Relaxed structures: Pnma Ni3B(010) on I4/mmm Sr2ZnN2(001)

4 cells of Ni3B(010) on 6 of Sr2ZnN2(001), with [001] along [2-10]; the film is strained by +4.0% and −4.4% in the plane and +0.5% along its normal. The learned potential PET-MAD placed the film on the substrate, for up to three pairs of terminations. DFT then relaxed up to 6 Å on each side of the interface, with the rest of the substrate held and the rest of the film rigid, and the same atoms of each slab alone.

The interface (32 B, 48 N, 96 Ni, 48 Sr and 24 Zn atoms), relaxed in r2SCAN+rVV10:
248
Lattice="3.8412 7.6824 0 -7.6824 7.6824 0 0 0 50.4" pbc="T T F"
Sr -3.836 3.843 6.59
Sr 0.005 3.843 6.59
Sr -7.677 7.684 6.59
Sr -3.836 7.684 6.59
Sr 0.005 7.684 6.59
Sr -3.836 11.525 6.59
N -1.917 1.92 6.88
N -5.758 5.762 6.88
N -1.917 5.762 6.88
N 1.924 5.762 6.88
N -5.758 9.603 6.88
N -1.917 9.603 6.88
Zn -1.919 1.922 8.7
Zn -5.76 5.763 8.7
Zn -1.919 5.763 8.7
Zn 1.922 5.763 8.7
Zn -5.76 9.604 8.7
Zn -1.919 9.604 8.7
N -1.921 1.92 10.524
N -5.763 5.762 10.524
N -1.921 5.762 10.524
N 1.92 5.762 10.524
N -5.763 9.603 10.524
N -1.921 9.603 10.524
Sr -0.004 3.841 10.706
Sr -3.845 7.682 10.706
Sr -0.004 7.682 10.706
Sr 3.837 7.682 10.706
Sr -3.845 11.523 10.706
Sr -0.004 11.523 10.706
Sr -1.921 1.921 13.05
Sr -5.762 5.762 13.05
Sr -1.921 5.762 13.05
Sr 1.921 5.762 13.05
Sr -5.762 9.603 13.05
Sr -1.921 9.603 13.05
N 0 0 13.246
N -3.841 3.841 13.246
N 0 3.841 13.246
N -3.841 7.682 13.246
N 0 7.682 13.246
N -3.841 11.524 13.246
Zn 0 0 15.073
Zn -3.841 3.841 15.073
Zn 0 3.841 15.073
Zn -3.841 7.682 15.073
Zn 0 7.682 15.073
Zn -3.841 11.524 15.073
N 0 0 16.899
N -3.841 3.841 16.899
N 0 3.841 16.899
N -3.841 7.682 16.899
N 0 7.682 16.899
N -3.841 11.524 16.899
Sr -1.921 1.921 17.095
Sr -5.762 5.762 17.095
Sr -1.921 5.762 17.095
Sr 1.921 5.762 17.095
Sr -5.762 9.603 17.095
Sr -1.921 9.603 17.095
Sr 0 0 19.442
Sr -3.841 3.841 19.442
Sr 0 3.841 19.442
Sr -3.841 7.682 19.442
Sr 0 7.682 19.442
Sr -3.841 11.524 19.442
N -1.921 1.921 19.638
N -5.762 5.762 19.638
N -1.921 5.762 19.638
N 1.921 5.762 19.638
N -5.762 9.603 19.638
N -1.921 9.603 19.638
Zn -1.921 1.921 21.465
Zn -5.762 5.762 21.465
Zn -1.921 5.762 21.465
Zn 1.921 5.762 21.465
Zn -5.762 9.603 21.465
Zn -1.921 9.603 21.465
N -1.921 1.921 23.291
N -5.762 5.762 23.291
N -1.921 5.762 23.291
N 1.921 5.762 23.291
N -5.762 9.603 23.291
N -1.921 9.603 23.291
Sr 0 0 23.487
Sr -3.841 3.841 23.487
Sr 0 3.841 23.487
Sr -3.841 7.682 23.487
Sr 0 7.682 23.487
Sr -3.841 11.524 23.487
Sr -1.907 5.78 25.833
Sr -5.783 9.595 25.794
Sr -1.894 9.619 25.845
Sr -1.928 13.436 25.803
Sr -1.921 1.943 25.87
Sr 1.913 5.748 25.853
N -3.865 7.657 25.865
N 3.824 7.689 25.965
N -3.851 11.501 26.032
N -3.822 3.849 26.06
N 0.009 7.691 26.065
N -0.001 3.852 26.258
Zn -3.831 7.738 27.641
Zn 3.702 7.625 27.767
Zn -3.898 11.387 27.849
Zn -3.742 3.981 27.884
Zn 0.148 7.763 27.885
Zn -0.038 3.916 28.091
N -3.625 7.989 29.377
Sr -5.868 9.444 29.582
N -3.87 15.269 29.566
N -3.759 4.114 29.713
N 0.111 7.852 29.708
N -3.887 11.402 29.678
Sr -2.097 13.268 29.652
Sr -1.967 6.159 29.844
N 0.031 3.896 29.992
Sr 1.933 5.65 29.985
Sr -1.64 9.779 30.002
Sr -1.836 2.138 30.16
Ni -3.916 8.241 31.097
Ni -3.955 15.032 31.372
Ni 0.422 7.915 31.523
Ni -3.989 10.814 31.507
Ni -3.802 4.6 31.592
Ni -0.771 4.625 31.72
Ni 1.045 3.262 31.751
Ni -5.466 6.755 31.964
B 2.035 7.378 32.472
B -3.266 9.177 32.711
B -2.272 5.373 32.782
Ni -1.672 10.762 32.822
Ni -3.471 12.863 32.839
Ni -0.554 1.317 32.949
Ni 1.369 5.512 32.881
Ni -5.376 9.058 32.852
B -0.255 9.364 32.859
B -5.121 11.555 32.95
B -1.482 12.724 32.871
Ni -2.547 3.088 32.975
B -0.539 3.192 33.021
Ni -0.85 6.792 33.007
Ni -3.352 7.048 32.963
B -6.808 7.615 33.084
Ni 1.064 8.421 33.912
Ni -1.8 8.723 34.008
Ni 1.106 3.101 34.128
Ni -3.738 4.889 34.075
Ni 3.089 6.894 34.069
Ni -3.794 10.512 34.051
Ni -0.911 4.714 34.168
Ni -5.622 6.588 34.264
Ni -0.159 10.311 34.89
Ni -2.16 12.056 34.909
Ni -4.955 12.374 34.914
Ni -1.191 2.468 34.967
Ni 0.723 6.341 34.993
Ni -2.159 6.543 35.006
Ni -4.051 8.292 34.961
Ni -6.811 8.516 34.954
Ni -0.438 8.122 36.137
Ni 2.454 8.059 36.132
Ni -2.339 9.981 36.131
B -0.597 11.841 36.131
B 0.404 2.304 36.204
Ni -2.388 4.246 36.172
Ni 0.553 4.228 36.189
B -0.808 5.662 36.191
Ni -4.248 6.103 36.2
B 2.315 6.139 36.197
B -5.579 7.578 36.196
B -2.482 8.063 36.205
B 1.12 9.515 36.187
Ni -5.223 10.071 36.164
B -3.675 11.46 36.159
Ni -3.323 13.866 36.179
Ni -1.201 2.485 37.401
Ni 0.72 6.326 37.401
Ni -2.103 6.543 37.415
Ni -4.082 8.247 37.401
Ni -6.904 8.463 37.415
Ni -0.182 10.384 37.415
Ni -2.161 12.088 37.401
Ni -4.984 12.305 37.415
Ni 1.092 2.986 38.229
Ni -0.885 4.691 38.217
Ni -3.71 4.907 38.229
Ni -5.686 6.611 38.217
Ni 3.013 6.827 38.229
Ni 1.036 8.532 38.217
Ni -1.789 8.748 38.229
Ni -3.766 10.452 38.217
Ni -0.647 1.254 39.432
Ni -2.539 3.13 39.443
B -0.499 3.186 39.449
Ni 1.274 5.095 39.432
Ni -3.527 7.015 39.432
Ni -0.618 6.971 39.443
B 1.422 7.027 39.449
Ni -5.42 8.892 39.443
B -3.38 8.948 39.449
Ni -1.607 10.857 39.432
Ni -3.499 12.733 39.443
B -1.459 12.789 39.449
B -2.185 5.562 39.457
B -6.986 7.482 39.457
B -0.264 9.403 39.457
B -5.066 11.323 39.457
Ni 1.082 2.996 40.681
Ni -0.874 4.688 40.694
Ni -3.719 4.917 40.681
Ni -5.676 6.608 40.694
Ni 3.003 6.837 40.681
Ni 1.046 8.529 40.694
Ni -1.799 8.758 40.681
Ni -3.755 10.45 40.694
Ni -2.11 6.535 41.44
Ni -6.912 8.456 41.44
Ni -0.19 10.376 41.44
Ni -4.991 12.297 41.44
Ni -1.196 2.472 41.464
Ni 0.724 6.313 41.464
Ni -4.077 8.234 41.464
Ni -2.157 12.075 41.464
B 0.378 2.261 42.701
Ni -2.365 4.305 42.718
B -0.777 5.655 42.669
B 2.299 6.102 42.701
B -5.579 7.575 42.669
B -2.503 8.023 42.701
Ni -0.445 8.146 42.718
B 1.143 9.496 42.669
Ni -5.246 10.066 42.718
B -3.658 11.416 42.669
B -0.582 11.864 42.701
Ni -3.326 13.908 42.718
Ni 0.552 4.184 42.798
Ni -4.25 6.104 42.798
Ni 2.472 8.025 42.798
Ni -2.329 9.946 42.798
Ni -1.224 2.516 43.84
Ni 0.697 6.357 43.84
Ni -4.105 8.277 43.84
Ni -2.184 12.119 43.84
Ni -2.025 6.552 43.855
Ni -6.826 8.473 43.855
Ni -0.104 10.393 43.855
Ni -4.906 12.314 43.855

The strained slab of Pnma Ni3B(010) alone (32 B and 96 Ni atoms), relaxed in r2SCAN+rVV10:
128
Lattice="3.8412 7.6824 0 -7.6824 7.6824 0 0 0 25.6" pbc="T T F"
Ni 1.112 2.967 6.749
Ni -0.972 4.703 6.729
Ni -3.69 4.888 6.749
Ni -5.774 6.624 6.729
Ni 3.03 6.809 6.75
Ni 0.948 8.543 6.73
Ni -1.768 8.73 6.749
Ni -3.852 10.464 6.729
Ni -0.672 1.303 7.812
Ni 1.248 5.143 7.812
Ni -3.553 7.064 7.812
Ni -1.633 10.905 7.813
Ni -2.54 3.104 7.899
B -0.483 3.227 7.881
B -2.212 5.602 7.916
Ni -0.621 6.944 7.899
B 1.435 7.067 7.883
B -7.013 7.524 7.915
Ni -5.422 8.865 7.898
B -3.365 8.988 7.881
B -0.29 9.445 7.916
B -5.092 11.365 7.915
Ni -3.502 12.707 7.898
B -1.445 12.83 7.881
Ni 1.094 3.025 9.136
Ni -3.709 4.946 9.136
Ni 3.014 6.867 9.137
Ni -1.788 8.787 9.136
Ni -0.886 4.705 9.158
Ni -5.688 6.625 9.158
Ni 1.034 8.547 9.158
Ni -3.768 10.466 9.158
Ni -1.181 2.487 9.929
Ni 0.739 6.328 9.928
Ni -2.095 6.566 9.912
Ni -4.063 8.248 9.928
Ni -6.896 8.488 9.912
Ni -0.175 10.408 9.912
Ni -2.143 12.089 9.929
Ni -4.975 12.329 9.912
B 0.398 2.301 11.166
Ni 0.551 4.234 11.172
Ni -2.356 4.277 11.164
B -0.794 5.693 11.16
B 2.319 6.142 11.166
Ni -4.251 6.155 11.172
B -5.596 7.614 11.16
B -2.483 8.063 11.166
Ni -0.435 8.118 11.164
Ni 2.471 8.076 11.172
B 1.126 9.534 11.16
Ni -5.237 10.038 11.164
Ni -2.33 9.996 11.172
B -3.675 11.454 11.16
B -0.563 11.904 11.166
Ni -3.316 13.88 11.164
Ni -1.194 2.502 12.386
Ni 0.727 6.343 12.386
Ni -2.096 6.56 12.4
Ni -4.075 8.264 12.386
Ni -6.897 8.48 12.4
Ni -0.175 10.401 12.4
Ni -2.154 12.105 12.386
Ni -4.977 12.322 12.4
Ni 1.099 3.003 13.215
Ni -0.878 4.707 13.202
Ni -3.703 4.923 13.215
Ni -5.679 6.628 13.202
Ni 3.019 6.844 13.215
Ni 1.043 8.549 13.202
Ni -1.782 8.765 13.215
Ni -3.759 10.469 13.202
Ni -0.64 1.271 14.418
Ni -2.532 3.147 14.428
B -0.492 3.203 14.434
Ni 1.281 5.112 14.418
B -2.178 5.579 14.442
Ni -3.52 7.032 14.418
Ni -0.611 6.988 14.428
B 1.429 7.044 14.434
B -6.979 7.499 14.442
Ni -5.413 8.909 14.428
B -3.373 8.965 14.434
B -0.257 9.42 14.442
Ni -1.6 10.874 14.418
B -5.059 11.34 14.442
Ni -3.492 12.75 14.428
B -1.452 12.806 14.434
Ni 1.089 3.013 15.666
Ni -0.867 4.705 15.68
Ni -3.712 4.933 15.666
Ni -5.669 6.625 15.68
Ni 3.01 6.854 15.666
Ni 1.053 8.546 15.68
Ni -1.792 8.775 15.666
Ni -3.748 10.466 15.68
Ni -1.189 2.489 16.449
Ni 0.731 6.33 16.449
Ni -2.103 6.552 16.425
Ni -4.07 8.251 16.449
Ni -6.905 8.472 16.425
Ni -0.183 10.393 16.425
Ni -2.15 12.092 16.449
Ni -4.984 12.314 16.425
B 0.385 2.278 17.686
Ni -2.359 4.322 17.704
B -0.77 5.672 17.654
B 2.306 6.119 17.686
B -5.572 7.592 17.654
B -2.496 8.04 17.686
Ni -0.438 8.163 17.704
B 1.15 9.513 17.654
Ni -5.239 10.083 17.704
B -3.651 11.433 17.654
B -0.575 11.881 17.686
Ni -3.319 13.925 17.704
Ni 0.559 4.201 17.784
Ni -4.243 6.121 17.784
Ni 2.479 8.042 17.784
Ni -2.322 9.963 17.784
Ni -1.217 2.532 18.826
Ni 0.704 6.374 18.826
Ni -2.018 6.569 18.84
Ni -4.098 8.294 18.826
Ni -6.819 8.489 18.84
Ni -0.097 10.41 18.84
Ni -2.177 12.136 18.826
Ni -4.899 12.331 18.84

The interface (32 B, 48 N, 96 Ni, 48 Sr and 24 Zn atoms), relaxed in r2SCAN+rVV10:
248
Lattice="3.8412 7.6824 0 -7.6824 7.6824 0 0 0 50.4" pbc="T T F"
Sr -3.836 3.843 6.661
Sr 0.005 3.843 6.661
Sr -7.677 7.684 6.661
Sr -3.836 7.684 6.661
Sr 0.005 7.684 6.661
Sr -3.836 11.525 6.661
N -1.917 1.92 6.951
N -5.758 5.762 6.951
N -1.917 5.762 6.951
N 1.924 5.762 6.951
N -5.758 9.603 6.951
N -1.917 9.603 6.951
Zn -1.919 1.922 8.771
Zn -5.76 5.763 8.771
Zn -1.919 5.763 8.771
Zn 1.922 5.763 8.771
Zn -5.76 9.604 8.771
Zn -1.919 9.604 8.771
N -1.921 1.92 10.595
N -5.763 5.762 10.595
N -1.921 5.762 10.595
N 1.92 5.762 10.595
N -5.763 9.603 10.595
N -1.921 9.603 10.595
Sr -0.004 3.841 10.777
Sr -3.845 7.682 10.777
Sr -0.004 7.682 10.777
Sr 3.837 7.682 10.777
Sr -3.845 11.523 10.777
Sr -0.004 11.523 10.777
Sr -1.921 1.921 13.121
Sr -5.762 5.762 13.121
Sr -1.921 5.762 13.121
Sr 1.921 5.762 13.121
Sr -5.762 9.603 13.121
Sr -1.921 9.603 13.121
N 0 0 13.317
N -3.841 3.841 13.317
N 0 3.841 13.317
N -3.841 7.682 13.317
N 0 7.682 13.317
N -3.841 11.524 13.317
Zn 0 0 15.143
Zn -3.841 3.841 15.143
Zn 0 3.841 15.143
Zn -3.841 7.682 15.143
Zn 0 7.682 15.143
Zn -3.841 11.524 15.143
N 0 0 16.97
N -3.841 3.841 16.97
N 0 3.841 16.97
N -3.841 7.682 16.97
N 0 7.682 16.97
N -3.841 11.524 16.97
Sr -1.921 1.921 17.166
Sr -5.762 5.762 17.166
Sr -1.921 5.762 17.166
Sr 1.921 5.762 17.166
Sr -5.762 9.603 17.166
Sr -1.921 9.603 17.166
Sr 0 0 19.513
Sr -3.841 3.841 19.513
Sr 0 3.841 19.513
Sr -3.841 7.682 19.513
Sr 0 7.682 19.513
Sr -3.841 11.524 19.513
N -1.921 1.921 19.709
N -5.762 5.762 19.709
N -1.921 5.762 19.709
N 1.921 5.762 19.709
N -5.762 9.603 19.709
N -1.921 9.603 19.709
Zn -1.921 1.921 21.535
Zn -5.762 5.762 21.535
Zn -1.921 5.762 21.535
Zn 1.921 5.762 21.535
Zn -5.762 9.603 21.535
Zn -1.921 9.603 21.535
N -1.921 1.921 23.362
N -5.762 5.762 23.362
N -1.921 5.762 23.362
N 1.921 5.762 23.362
N -5.762 9.603 23.362
N -1.921 9.603 23.362
Sr 0 0 23.558
Sr -3.841 3.841 23.558
Sr 0 3.841 23.558
Sr -3.841 7.682 23.558
Sr 0 7.682 23.558
Sr -3.841 11.524 23.558
Sr 1.918 9.597 25.847
Sr -1.935 5.742 25.902
Sr -5.75 5.766 25.894
Sr 1.915 5.76 25.911
Sr -5.752 9.613 25.923
Sr -1.93 9.616 25.899
N -0.012 7.686 25.982
N -3.845 15.352 26.005
N -3.839 11.532 26.134
N -0.01 11.529 26.12
N -0.003 3.837 26.173
N -3.839 7.681 26.152
Zn -0.102 7.6 27.769
Zn -7.643 7.678 27.802
Zn -0.017 11.494 27.941
Zn 0.01 3.805 28.003
Zn -3.761 7.737 27.974
Zn -3.849 11.68 27.952
N 0.014 7.586 29.547
Sr 1.899 9.464 29.488
N -7.537 7.826 29.584
N -3.805 7.8 29.813
N 0.062 11.381 29.772
N -3.86 11.78 29.778
N -0.077 3.737 29.85
Sr -5.728 5.965 29.902
Sr -1.93 9.697 29.898
Sr -1.959 5.613 29.974
Sr -5.597 9.756 29.981
Sr 1.77 5.742 30.229
Ni 0.01 0.645 31.281
Ni 0.054 7.742 31.297
Ni 0.428 10.771 31.542
Ni -0.442 3.002 31.602
Ni -3.907 12.117 31.591
Ni -3.683 7.968 31.657
Ni -1.57 11.94 32.129
Ni -1.737 6.994 32.445
Ni 1.726 8.749 32.592
Ni -5.882 10.788 32.65
Ni -3.137 5.053 32.713
Ni -0.331 5.092 32.703
Ni -5.372 6.67 32.715
Ni -1.112 9.181 32.694
Ni -3.297 10.247 32.69
Ni -4.044 14.382 32.762
Ni 0.002 1.453 33.684
B 0.156 3.43 33.691
Ni -1.906 3.254 33.755
Ni 1.899 5.226 33.798
Ni 0.142 7.214 33.837
B 2.104 7.181 33.84
B -4.717 5.257 33.899
B -2.781 8.821 33.863
Ni -4.912 8.881 33.858
B 0.425 9.473 33.947
B -4.482 11.35 33.913
Ni -2.956 12.648 33.917
B -1.654 5.739 34.008
Ni -3.315 6.986 34.029
B -6.487 7.602 33.976
Ni -0.824 10.998 34.053
Ni -0.292 4.764 35.132
Ni 1.717 8.611 35.14
Ni -1.205 8.836 35.125
Ni -3.158 10.451 35.125
Ni -6.043 10.771 35.088
Ni -3.118 4.933 35.189
Ni -5.268 6.642 35.233
Ni -4.094 14.596 35.154
Ni -0.605 2.559 35.937
Ni 1.312 6.376 35.939
Ni -1.496 6.62 35.919
Ni -6.339 8.569 35.929
Ni -4.387 12.346 35.928
Ni -3.507 8.294 35.972
Ni 0.453 10.418 35.97
Ni -1.588 12.131 35.989
B 0.978 2.341 37.188
B -3.824 4.261 37.188
Ni -1.781 4.329 37.186
Ni 1.125 4.275 37.187
B -0.219 5.723 37.185
Ni -3.676 6.196 37.187
B 2.899 6.182 37.188
B -5.02 7.643 37.185
B -1.903 8.102 37.188
Ni 3.046 8.117 37.187
Ni 0.14 8.17 37.186
B 1.702 9.564 37.185
Ni -1.756 10.037 37.187
Ni -4.662 10.091 37.186
B -3.099 11.485 37.185
Ni -2.741 13.932 37.186
Ni -0.613 2.541 38.415
Ni 1.307 6.382 38.415
Ni -1.515 6.598 38.428
Ni -3.494 8.303 38.415
Ni -6.317 8.519 38.428
Ni 0.406 10.44 38.428
Ni -1.574 12.144 38.415
Ni -4.396 12.36 38.428
Ni -0.297 4.746 39.231
Ni -3.122 4.962 39.243
Ni -5.099 6.667 39.231
Ni 1.623 8.587 39.231
Ni -1.201 8.803 39.243
Ni -3.178 10.508 39.231
Ni -6.003 10.724 39.243
Ni -4.082 14.565 39.243
B 0.082 3.234 40.444
B -4.719 5.154 40.444
B 2.003 7.075 40.444
B -2.798 8.996 40.444
Ni -0.055 1.313 40.482
Ni -1.952 3.172 40.482
Ni 1.865 5.154 40.482
B -1.601 5.622 40.455
Ni -0.032 7.013 40.482
Ni -2.936 7.075 40.482
B -6.402 7.542 40.455
Ni -4.833 8.934 40.482
B 0.32 9.463 40.455
Ni -1.016 10.916 40.482
B -4.482 11.383 40.455
Ni -2.912 12.775 40.482
Ni -0.302 4.752 41.677
Ni -3.153 4.946 41.67
Ni -5.103 6.673 41.677
Ni 1.619 8.593 41.677
Ni -1.232 8.788 41.67
Ni -3.182 10.514 41.677
Ni -6.034 10.708 41.67
Ni -4.113 14.549 41.67
Ni -0.619 2.543 42.623
Ni 1.301 6.384 42.623
Ni -1.582 6.563 42.588
Ni -3.5 8.305 42.623
Ni -6.383 8.484 42.588
Ni 0.339 10.404 42.588
Ni -1.579 12.146 42.623
Ni -4.463 12.325 42.588
B 1.042 2.391 43.579
B -3.759 4.312 43.579
B -0.262 5.617 43.55
B 2.963 6.232 43.579
B -5.063 7.537 43.55
B -1.839 8.153 43.579
B 1.659 9.458 43.55
B -3.143 11.378 43.55
Ni -1.802 4.296 43.667
Ni 0.119 8.137 43.667
Ni -4.683 10.058 43.667
Ni -2.762 13.899 43.667
Ni 1.093 4.273 43.766
Ni -3.708 6.194 43.766
Ni 3.014 8.115 43.766
Ni -1.788 10.035 43.766

The strained slab of Pnma Ni3B(010) alone (32 B and 96 Ni atoms), relaxed in r2SCAN+rVV10:
128
Lattice="3.8412 7.6824 0 -7.6824 7.6824 0 0 0 25.6" pbc="T T F"
Ni -0.605 2.495 6.902
Ni 1.316 6.336 6.902
Ni -3.485 8.257 6.902
Ni -1.565 12.098 6.902
Ni -1.506 6.699 6.974
Ni -6.307 8.62 6.974
Ni 0.415 10.54 6.974
Ni -4.386 12.461 6.974
Ni -0.34 4.755 7.531
Ni -3.117 5.062 7.521
Ni -5.141 6.675 7.531
Ni 1.581 8.596 7.531
Ni -1.196 8.903 7.521
Ni -3.221 10.517 7.531
Ni -5.998 10.824 7.521
Ni -4.077 14.665 7.521
Ni -1.959 3.223 8.822
B 0.094 3.267 8.755
B -4.707 5.187 8.755
B -1.62 5.638 8.792
Ni -0.038 7.064 8.822
B 2.015 7.108 8.755
B -6.422 7.559 8.792
Ni -4.84 8.985 8.822
B -2.787 9.029 8.755
B 0.301 9.479 8.792
B -4.501 11.4 8.792
Ni -2.919 12.826 8.822
Ni -0.123 1.318 8.858
Ni 1.798 5.16 8.858
Ni -3.004 7.08 8.858
Ni -1.083 10.921 8.858
Ni -3.158 4.976 10.034
Ni -1.238 8.817 10.034
Ni -6.039 10.737 10.034
Ni -4.119 14.579 10.034
Ni -0.335 4.752 10.056
Ni -5.137 6.672 10.056
Ni 1.586 8.593 10.056
Ni -3.216 10.513 10.056
Ni -1.534 6.608 10.846
Ni -6.335 8.529 10.846
Ni 0.387 10.449 10.846
Ni -4.415 12.37 10.846
Ni -0.636 2.546 10.872
Ni 1.285 6.387 10.872
Ni -3.517 8.308 10.872
Ni -1.596 12.149 10.872
B 0.956 2.345 12.089
B -3.846 4.265 12.089
Ni -1.803 4.333 12.087
Ni 1.103 4.279 12.088
B -0.241 5.727 12.086
Ni -3.699 6.2 12.088
B 2.876 6.186 12.089
B -5.042 7.647 12.086
B -1.925 8.106 12.089
Ni 3.023 8.12 12.088
Ni 0.118 8.174 12.087
B 1.68 9.568 12.086
Ni -1.778 10.041 12.088
Ni -4.684 10.095 12.087
B -3.122 11.488 12.086
Ni -2.763 13.936 12.087
Ni -0.636 2.545 13.315
Ni 1.285 6.386 13.315
Ni -1.538 6.602 13.329
Ni -3.517 8.306 13.315
Ni -6.339 8.523 13.329
Ni 0.383 10.444 13.329
Ni -1.596 12.148 13.315
Ni -4.418 12.364 13.329
Ni -0.32 4.75 14.131
Ni -3.144 4.966 14.144
Ni -5.121 6.671 14.131
Ni 1.601 8.591 14.131
Ni -1.224 8.807 14.144
Ni -3.201 10.512 14.131
Ni -6.025 10.728 14.144
Ni -4.104 14.569 14.144
B 0.06 3.238 15.345
B -4.741 5.158 15.345
B 1.981 7.079 15.345
B -2.821 9 15.345
Ni -0.078 1.317 15.382
Ni -1.975 3.176 15.382
Ni 1.843 5.158 15.382
B -1.623 5.626 15.356
Ni -0.054 7.017 15.382
Ni -2.959 7.079 15.382
B -6.425 7.546 15.356
Ni -4.856 8.938 15.382
B 0.297 9.467 15.356
Ni -1.038 10.92 15.382
B -4.504 11.387 15.356
Ni -2.935 12.779 15.382
Ni -0.324 4.756 16.577
Ni -3.175 4.95 16.57
Ni -5.125 6.677 16.577
Ni 1.597 8.597 16.577
Ni -1.254 8.791 16.57
Ni -3.205 10.518 16.577
Ni -6.056 10.712 16.57
Ni -4.135 14.553 16.57
Ni -0.642 2.547 17.523
Ni 1.279 6.388 17.523
Ni -1.604 6.567 17.489
Ni -3.523 8.309 17.523
Ni -6.406 8.488 17.489
Ni 0.316 10.408 17.489
Ni -1.602 12.15 17.523
Ni -4.485 12.329 17.489
B 1.02 2.395 18.479
B -3.782 4.316 18.479
B -0.284 5.62 18.451
B 2.94 6.236 18.479
B -5.085 7.541 18.451
B -1.861 8.157 18.479
B 1.637 9.462 18.451
B -3.165 11.382 18.451
Ni -1.824 4.3 18.568
Ni 0.096 8.141 18.568
Ni -4.705 10.062 18.568
Ni -2.785 13.903 18.568
Ni 1.071 4.277 18.666
Ni -3.731 6.198 18.666
Ni 2.991 8.119 18.666
Ni -1.81 10.039 18.666
